Relaxed structures: F-43m BeSe(110) on P63mc CdS(11-20)

8 cells of BeSe(110) on 3 of CdS(11-20), with [1-10] along [1-100]; the film is strained by −1.4% and −1.7% in the plane and +0.9% along its normal. The learned potential PET-MAD placed the film on the substrate, for up to three pairs of terminations. DFT then relaxed up to 6 Å on each side of the interface, with the rest of the substrate held and the rest of the film rigid, and the same atoms of each slab alone.

The interface (80 Be, 54 Cd, 54 S and 80 Se atoms), relaxed in r2SCAN+rVV10:
268
Lattice="0 7.1867 0 -20.2823 0 0 0 0 50.4" pbc="T T F"
S -19.54 2.268 7.404
S -12.779 2.268 7.404
S -6.018 2.268 7.404
S -16.159 4.918 7.408
S -9.399 4.918 7.408
S -2.638 4.918 7.408
Cd -17.235 2.802 8.023
Cd -10.474 2.802 8.023
Cd -3.713 2.802 8.023
Cd -13.854 4.382 8.022
Cd -7.093 4.382 8.022
Cd -0.332 4.382 8.022
Cd -13.53 1.165 9.526
Cd -6.769 1.165 9.526
Cd -0.008 1.165 9.526
Cd -16.911 6.02 9.529
Cd -10.15 6.02 9.529
Cd -3.39 6.02 9.529
S -16.096 1.238 9.626
S -9.335 1.238 9.626
S -2.574 1.238 9.626
S -19.477 5.948 9.625
S -12.716 5.948 9.625
S -5.955 5.948 9.625
S -19.473 2.373 11.647
S -12.713 2.373 11.647
S -5.952 2.373 11.647
S -16.093 4.813 11.649
S -9.332 4.813 11.649
S -2.571 4.813 11.649
Cd -16.926 2.417 11.719
Cd -10.165 2.417 11.719
Cd -3.404 2.417 11.719
Cd -13.544 4.767 11.719
Cd -6.784 4.767 11.719
Cd -0.023 4.767 11.719
Cd -20.28 1.198 13.744
S -16.059 1.198 13.744
Cd -13.519 1.198 13.744
S -9.299 1.198 13.744
Cd -6.758 1.198 13.744
S -2.538 1.198 13.744
S -19.44 5.989 13.744
Cd -16.899 5.989 13.744
S -12.679 5.989 13.744
Cd -10.138 5.989 13.744
S -5.918 5.989 13.744
Cd -3.378 5.989 13.744
S -19.44 2.396 15.819
Cd -16.899 2.396 15.819
S -12.679 2.396 15.819
Cd -10.138 2.396 15.819
S -5.918 2.396 15.819
Cd -3.378 2.396 15.819
Cd -20.28 4.791 15.819
S -16.059 4.791 15.819
Cd -13.519 4.791 15.819
S -9.299 4.791 15.819
Cd -6.758 4.791 15.819
S -2.538 4.791 15.819
Cd -20.28 1.198 17.894
S -16.059 1.198 17.894
Cd -13.519 1.198 17.894
S -9.299 1.198 17.894
Cd -6.758 1.198 17.894
S -2.538 1.198 17.894
S -19.44 5.989 17.894
Cd -16.899 5.989 17.894
S -12.679 5.989 17.894
Cd -10.138 5.989 17.894
S -5.918 5.989 17.894
Cd -3.378 5.989 17.894
S -19.361 2.371 19.854
Cd -16.821 2.466 19.932
Cd -10.147 2.45 19.936
Cd -20.267 4.706 19.909
Cd -6.729 4.732 19.913
S -9.266 4.809 19.894
S -12.681 2.399 19.985
Cd -3.441 2.406 19.95
Cd -13.575 4.79 19.964
S -2.528 4.778 19.959
S -5.981 2.306 20.064
S -16.106 4.902 20.069
Cd -0.148 1.082 21.756
Cd -10.293 6.119 21.82
S -5.66 5.877 21.944
S -9.331 1.227 21.995
S -15.827 1.326 21.99
S -19.491 5.923 21.957
Cd -6.846 0.907 22.076
S -2.666 1.286 22.101
S -12.79 5.917 22.132
Cd -3.077 5.985 22.148
Cd -17.009 6.286 22.108
Cd -13.274 1.224 22.198
Cd -17.073 2.904 23.445
Cd -6.677 4.232 23.427
S -9.108 4.751 23.516
S -19.336 2.089 23.663
Cd -20.077 4.419 23.964
Cd -13.863 4.813 24.146
S -2.226 4.768 24.149
Cd -3.598 2.316 24.222
S -12.32 2.453 24.161
S -6.227 2.007 24.328
Cd -9.844 2.226 24.341
S -16.419 5.124 24.323
Be -8.83 5.359 25.38
Se -8.9 0.164 26.101
Se -13.879 0.02 26.201
Se -3.711 0.028 26.205
Be -7.313 1.82 26.231
Be -12.692 1.887 26.193
Be -2.542 5.344 26.2
Se -18.893 7.148 26.233
Be -17.522 5.435 26.35
Se -18.873 3.717 26.435
Se -8.736 3.541 26.474
Se -3.766 3.562 26.578
Se -13.91 3.669 26.563
Be -17.967 1.788 26.77
Be -2.713 1.74 26.984
Be -12.863 5.493 26.956
Be -9.954 0.105 28.123
Se -11.328 1.825 28.093
Se -6.26 5.418 28.142
Se -1.179 5.423 28.087
Be -20.071 7.127 28.128
Be -15.035 0.031 28.159
Se -16.354 1.822 28.217
Se -6.229 1.759 28.171
Be -20.148 3.692 28.23
Se -11.19 5.444 28.237
Se -16.348 5.469 28.222
Be -4.947 7.138 28.179
Se -1.034 1.795 28.255
Be -9.998 3.56 28.263
Be -5.069 3.629 28.342
Be -15.155 3.672 28.338
Se -18.894 0.016 30.035
Se -13.804 0.039 30.019
Se -8.754 0.027 30.008
Se -3.663 0.024 30.019
Be -12.507 1.821 30.005
Be -7.473 1.801 30.026
Be -7.414 5.433 29.986
Be -2.388 5.417 30
Be -17.621 1.811 30.068
Be -2.381 1.81 30.068
Se -18.878 3.633 30.051
Se -13.797 3.624 30.07
Se -8.73 3.618 30.059
Se -3.664 3.608 30.067
Be -17.608 5.437 30.054
Be -12.516 5.435 30.068
Be -20.134 0.026 31.872
Be -15.063 0.026 31.872
Be -9.992 0.026 31.872
Be -4.922 0.026 31.872
Se -16.343 1.824 31.872
Se -11.273 1.824 31.872
Se -6.202 1.824 31.872
Se -1.131 1.824 31.872
Be -20.134 3.619 31.872
Be -15.063 3.619 31.872
Be -9.992 3.619 31.872
Be -4.922 3.619 31.872
Se -16.343 5.417 31.872
Se -11.273 5.417 31.872
Se -6.202 5.417 31.872
Se -1.131 5.417 31.872
Se -18.878 0.027 33.712
Se -13.808 0.027 33.712
Se -8.737 0.027 33.712
Se -3.667 0.027 33.712
Be -17.598 1.823 33.712
Be -12.528 1.823 33.712
Be -7.457 1.823 33.712
Be -2.387 1.823 33.712
Se -18.878 3.62 33.712
Se -13.808 3.62 33.712
Se -8.737 3.62 33.712
Se -3.667 3.62 33.712
Be -17.598 5.416 33.712
Be -12.528 5.416 33.712
Be -7.457 5.416 33.712
Be -2.387 5.416 33.712
Be -20.134 0.026 35.551
Be -15.063 0.026 35.551
Be -9.992 0.026 35.551
Be -4.922 0.026 35.551
Se -16.343 1.824 35.552
Se -11.273 1.824 35.552
Se -6.202 1.824 35.552
Se -1.131 1.824 35.552
Be -20.134 3.619 35.551
Be -15.063 3.619 35.551
Be -9.992 3.619 35.551
Be -4.922 3.619 35.551
Se -16.343 5.417 35.552
Se -11.273 5.417 35.552
Se -6.202 5.417 35.552
Se -1.131 5.417 35.552
Se -18.878 0.027 37.391
Se -13.808 0.027 37.391
Se -8.737 0.027 37.391
Se -3.667 0.027 37.391
Be -17.598 1.823 37.391
Be -12.528 1.823 37.391
Be -7.457 1.823 37.391
Be -2.387 1.823 37.391
Se -18.878 3.62 37.391
Se -13.808 3.62 37.391
Se -8.737 3.62 37.391
Se -3.667 3.62 37.391
Be -17.598 5.416 37.391
Be -12.528 5.416 37.391
Be -7.457 5.416 37.391
Be -2.387 5.416 37.391
Be -20.141 0.026 39.203
Be -15.07 0.026 39.203
Be -10 0.026 39.203
Be -4.929 0.026 39.203
Se -16.353 1.823 39.231
Se -11.282 1.823 39.231
Se -6.212 1.823 39.231
Se -1.141 1.823 39.231
Be -20.141 3.619 39.203
Be -15.07 3.619 39.203
Be -10 3.619 39.203
Be -4.929 3.619 39.203
Se -16.353 5.416 39.231
Se -11.282 5.416 39.231
Se -6.212 5.416 39.231
Se -1.141 5.416 39.231
Se -18.878 0.025 41.042
Se -13.808 0.025 41.042
Se -8.737 0.025 41.042
Se -3.667 0.025 41.042
Se -18.878 3.618 41.042
Se -13.808 3.618 41.042
Se -8.737 3.618 41.042
Se -3.667 3.618 41.042
Be -17.589 1.821 41.116
Be -12.518 1.821 41.116
Be -7.448 1.821 41.116
Be -2.377 1.821 41.116
Be -17.589 5.415 41.116
Be -12.518 5.415 41.116
Be -7.448 5.415 41.116
Be -2.377 5.415 41.116
Be -15.435 0.023 42.465
Be -10.365 0.023 42.465
Be -5.294 0.023 42.465
Be -0.223 0.023 42.465
Be -15.435 3.616 42.465
Be -10.365 3.616 42.465
Be -5.294 3.616 42.465
Be -0.223 3.616 42.465
Se -16.441 1.82 43.023
Se -11.371 1.82 43.023
Se -6.3 1.82 43.023
Se -1.229 1.82 43.023
Se -16.441 5.413 43.023
Se -11.371 5.413 43.023
Se -6.3 5.413 43.023
Se -1.229 5.413 43.023

The strained slab of F-43m BeSe(110) alone (80 Be and 80 Se atoms), relaxed in r2SCAN+rVV10:
160
Lattice="0 7.1867 0 -20.2823 0 0 0 0 30.24" pbc="T T F"
Se -18.96 0.029 6.716
Se -13.89 0.029 6.716
Se -8.819 0.029 6.716
Se -3.749 0.029 6.716
Se -18.96 3.622 6.716
Se -13.89 3.622 6.716
Se -8.819 3.622 6.716
Se -3.749 3.622 6.716
Be -17.943 1.826 7.272
Be -12.872 1.825 7.272
Be -7.801 1.826 7.272
Be -2.731 1.826 7.272
Be -17.943 5.419 7.272
Be -12.872 5.419 7.272
Be -7.802 5.419 7.272
Be -2.731 5.419 7.272
Be -20.115 0.029 8.622
Be -15.044 0.029 8.622
Be -9.974 0.029 8.622
Be -4.903 0.029 8.622
Be -20.115 3.623 8.622
Be -15.044 3.623 8.622
Be -9.974 3.623 8.622
Be -4.903 3.623 8.622
Se -16.334 1.826 8.705
Se -11.263 1.826 8.705
Se -6.193 1.826 8.705
Se -1.122 1.826 8.705
Se -16.334 5.419 8.705
Se -11.263 5.419 8.705
Se -6.193 5.419 8.705
Se -1.122 5.419 8.705
Se -18.883 0.029 10.514
Se -13.812 0.029 10.514
Se -8.742 0.029 10.514
Se -3.671 0.029 10.514
Be -17.595 1.826 10.546
Be -12.524 1.826 10.546
Be -7.454 1.826 10.546
Be -2.383 1.826 10.546
Se -18.883 3.623 10.514
Se -13.812 3.623 10.514
Se -8.742 3.623 10.514
Se -3.671 3.623 10.514
Be -17.595 5.419 10.546
Be -12.524 5.419 10.546
Be -7.454 5.419 10.546
Be -2.383 5.419 10.546
Be -20.125 0.029 12.361
Be -15.054 0.029 12.361
Be -9.983 0.029 12.361
Be -4.913 0.029 12.361
Se -16.334 1.827 12.361
Se -11.264 1.827 12.361
Se -6.193 1.827 12.361
Se -1.122 1.827 12.361
Be -20.125 3.622 12.361
Be -15.054 3.622 12.361
Be -9.983 3.622 12.361
Be -4.913 3.622 12.361
Se -16.334 5.42 12.361
Se -11.264 5.42 12.361
Se -6.193 5.42 12.361
Se -1.122 5.42 12.361
Se -18.869 0.03 14.201
Se -13.799 0.03 14.201
Se -8.728 0.03 14.201
Se -3.658 0.03 14.201
Be -17.589 1.825 14.201
Be -12.519 1.825 14.201
Be -7.448 1.825 14.201
Be -2.377 1.825 14.201
Se -18.869 3.623 14.201
Se -13.799 3.623 14.201
Se -8.728 3.623 14.201
Se -3.658 3.623 14.201
Be -17.589 5.419 14.201
Be -12.519 5.419 14.201
Be -7.448 5.419 14.201
Be -2.377 5.419 14.201
Be -20.125 0.029 16.041
Be -15.054 0.029 16.041
Be -9.983 0.029 16.041
Be -4.913 0.029 16.041
Se -16.334 1.827 16.041
Se -11.264 1.827 16.041
Se -6.193 1.827 16.041
Se -1.122 1.827 16.041
Be -20.125 3.622 16.041
Be -15.054 3.622 16.041
Be -9.983 3.622 16.041
Be -4.913 3.622 16.041
Se -16.334 5.42 16.041
Se -11.264 5.42 16.041
Se -6.193 5.42 16.041
Se -1.122 5.42 16.041
Se -18.869 0.03 17.881
Se -13.799 0.03 17.881
Se -8.728 0.03 17.881
Se -3.658 0.03 17.881
Be -17.589 1.825 17.881
Be -12.519 1.825 17.881
Be -7.448 1.825 17.881
Be -2.377 1.825 17.881
Se -18.869 3.623 17.881
Se -13.799 3.623 17.881
Se -8.728 3.623 17.881
Se -3.658 3.623 17.881
Be -17.589 5.419 17.881
Be -12.519 5.419 17.881
Be -7.448 5.419 17.881
Be -2.377 5.419 17.881
Be -20.132 0.028 19.692
Be -15.061 0.028 19.692
Be -9.991 0.028 19.692
Be -4.92 0.028 19.692
Se -16.344 1.825 19.72
Se -11.273 1.825 19.72
Se -6.202 1.825 19.72
Se -1.132 1.825 19.72
Be -20.132 3.622 19.692
Be -15.061 3.622 19.692
Be -9.991 3.622 19.692
Be -4.92 3.622 19.692
Se -16.344 5.419 19.72
Se -11.273 5.419 19.72
Se -6.202 5.419 19.72
Se -1.132 5.419 19.72
Se -18.869 0.028 21.532
Se -13.799 0.028 21.532
Se -8.728 0.028 21.532
Se -3.657 0.028 21.532
Se -18.869 3.621 21.532
Se -13.799 3.621 21.532
Se -8.728 3.621 21.532
Se -3.657 3.621 21.532
Be -17.58 1.824 21.606
Be -12.509 1.824 21.606
Be -7.439 1.824 21.606
Be -2.368 1.824 21.606
Be -17.58 5.418 21.606
Be -12.509 5.418 21.606
Be -7.439 5.418 21.606
Be -2.368 5.418 21.606
Be -15.426 0.026 22.954
Be -10.355 0.026 22.954
Be -5.285 0.026 22.954
Be -0.214 0.026 22.954
Be -15.426 3.619 22.954
Be -10.355 3.619 22.954
Be -5.285 3.619 22.954
Be -0.214 3.619 22.954
Se -16.432 1.823 23.512
Se -11.361 1.823 23.512
Se -6.291 1.823 23.512
Se -1.22 1.823 23.512
Se -16.432 5.416 23.512
Se -11.361 5.416 23.512
Se -6.291 5.416 23.512
Se -1.22 5.416 23.512
